Relaxed surfaces of Fe3Ga2 (I4/mmm)

Miller indices refer to the conventional cell with roughly a = 3.0 Å, c = 13.8 Å. A slab's termination, or an adsorbate's site, needn't be the most stable one. Unless it was free, the lattice is the bulk crystal's, which may come from another functional.

A (110) slab (12 Fe and 8 Ga atoms, net moment 28.4 μB), relaxed in RPBE with the first 10 atoms held:
20
Lattice="4.3626 0 0 -2.1813 6.869 0 0 0 20.684" pbc="T T F"
Fe 2.181 0 9.251
Ga 0 1.422 9.251
Fe 2.181 2.793 9.251
Fe 0 4.076 9.251
Ga 2.181 5.447 9.251
Fe 0 0 11.433
Ga 2.181 1.422 11.433
Fe 0 2.793 11.433
Fe 2.181 4.076 11.433
Ga 0 5.447 11.433
Ga 2.181 1.462 6.784
Ga 0 5.407 6.784
Fe 0 2.762 7.15
Fe 2.181 4.107 7.15
Fe 0 0 7.195
Fe 2.181 0 13.489
Fe 2.181 2.762 13.534
Fe 0 4.107 13.534
Ga 0 1.462 13.9
Ga 2.181 5.407 13.9

A (110) slab (12 Fe and 8 Ga atoms, net moment 28.6 μB), relaxed in RPBE with the first 10 atoms held:
20
Lattice="4.3626 0 0 -2.1813 6.869 0 0 0 20.684" pbc="T T F"
Ga 2.181 1.462 5.534
Ga 0 5.407 5.534
Fe 0 0 5.945
Fe 0 2.762 5.9
Fe 2.181 4.107 5.9
Fe 2.181 0 8.001
Ga 0 1.422 8.001
Fe 2.181 2.793 8.001
Fe 0 4.076 8.001
Ga 2.181 5.447 8.001
Ga 2.181 1.454 10.126
Ga 0 5.415 10.126
Fe 0 2.776 10.247
Fe 2.181 4.093 10.247
Fe 0 0 10.444
Fe 2.181 0 12.191
Fe 2.181 2.753 12.298
Fe 0 4.116 12.298
Ga 0 1.493 12.727
Ga 2.181 5.376 12.727

A (110) slab with O added as an adsorbate (24 Fe, 16 Ga and 1 O atoms, net moment 57.3 μB), relaxed in RPBE with the first 20 atoms held:
41
Lattice="2.1813 6.869 0 -8.7253 0 0 0 0 20.684" pbc="T T F"
Ga -6.544 1.462 5.534
Ga -2.181 1.462 5.534
Ga -4.363 5.407 5.534
Ga 0 5.407 5.534
Fe -4.363 0 5.945
Fe 0 0 5.945
Fe -4.363 2.762 5.9
Fe 0 2.762 5.9
Fe -6.544 4.107 5.9
Fe -2.181 4.107 5.9
Fe -6.544 0 8.001
Fe -2.181 0 8.001
Ga -4.363 1.422 8.001
Ga 0 1.422 8.001
Fe -6.544 2.793 8.001
Fe -2.181 2.793 8.001
Fe -4.363 4.076 8.001
Fe 0 4.076 8.001
Ga -6.544 5.447 8.001
Ga -2.181 5.447 8.001
Ga -1.726 1.44 10.124
Ga 0.465 5.426 10.148
Ga -6.064 1.452 10.15
Fe -3.943 2.818 10.244
Fe 0.424 2.778 10.195
Fe -6.119 4.075 10.218
Fe -1.772 4.098 10.243
Ga -3.9 5.417 10.181
Fe -8.132 0.011 10.256
Fe -1.641 6.852 10.348
Fe -6.469 0.043 12.248
Fe -2.152 0.051 12.212
Fe -2.049 2.723 12.261
Fe -6.411 2.774 12.282
Fe 0.13 4.015 12.255
Fe -4.235 4.128 12.409
Ga -6.563 5.424 12.523
Ga -4.237 1.508 12.649
Ga 0.109 1.45 12.647
Ga -1.827 5.326 12.858
O -3.613 5.613 13.506

A (110) slab (24 Fe and 16 Ga atoms, net moment 57.2 μB), relaxed in RPBE with the first 20 atoms held:
40
Lattice="2.1813 6.869 0 -8.7253 0 0 0 0 20.684" pbc="T T F"
Ga -6.544 1.462 5.534
Ga -2.181 1.462 5.534
Ga -4.363 5.407 5.534
Ga 0 5.407 5.534
Fe -4.363 0 5.945
Fe 0 0 5.945
Fe -4.363 2.762 5.9
Fe 0 2.762 5.9
Fe -6.544 4.107 5.9
Fe -2.181 4.107 5.9
Fe -6.544 0 8.001
Fe -2.181 0 8.001
Ga -4.363 1.422 8.001
Ga 0 1.422 8.001
Fe -6.544 2.793 8.001
Fe -2.181 2.793 8.001
Fe -4.363 4.076 8.001
Fe 0 4.076 8.001
Ga -6.544 5.447 8.001
Ga -2.181 5.447 8.001
Ga -6.02 1.445 10.164
Ga -1.657 1.446 10.165
Fe -3.879 2.794 10.228
Fe 0.484 2.794 10.228
Fe -6.061 4.077 10.228
Fe -1.697 4.077 10.229
Ga -3.839 5.426 10.164
Ga 0.524 5.426 10.165
Fe -8.108 0.002 10.258
Fe -3.744 0.002 10.258
Fe -6.557 0.003 12.219
Fe -2.194 0.002 12.22
Fe -6.536 2.766 12.294
Fe -2.174 2.767 12.294
Fe -4.355 4.107 12.296
Fe 0.008 4.109 12.295
Ga -4.355 1.461 12.675
Ga 0.008 1.461 12.675
Ga -6.537 5.414 12.675
Ga -2.176 5.417 12.671
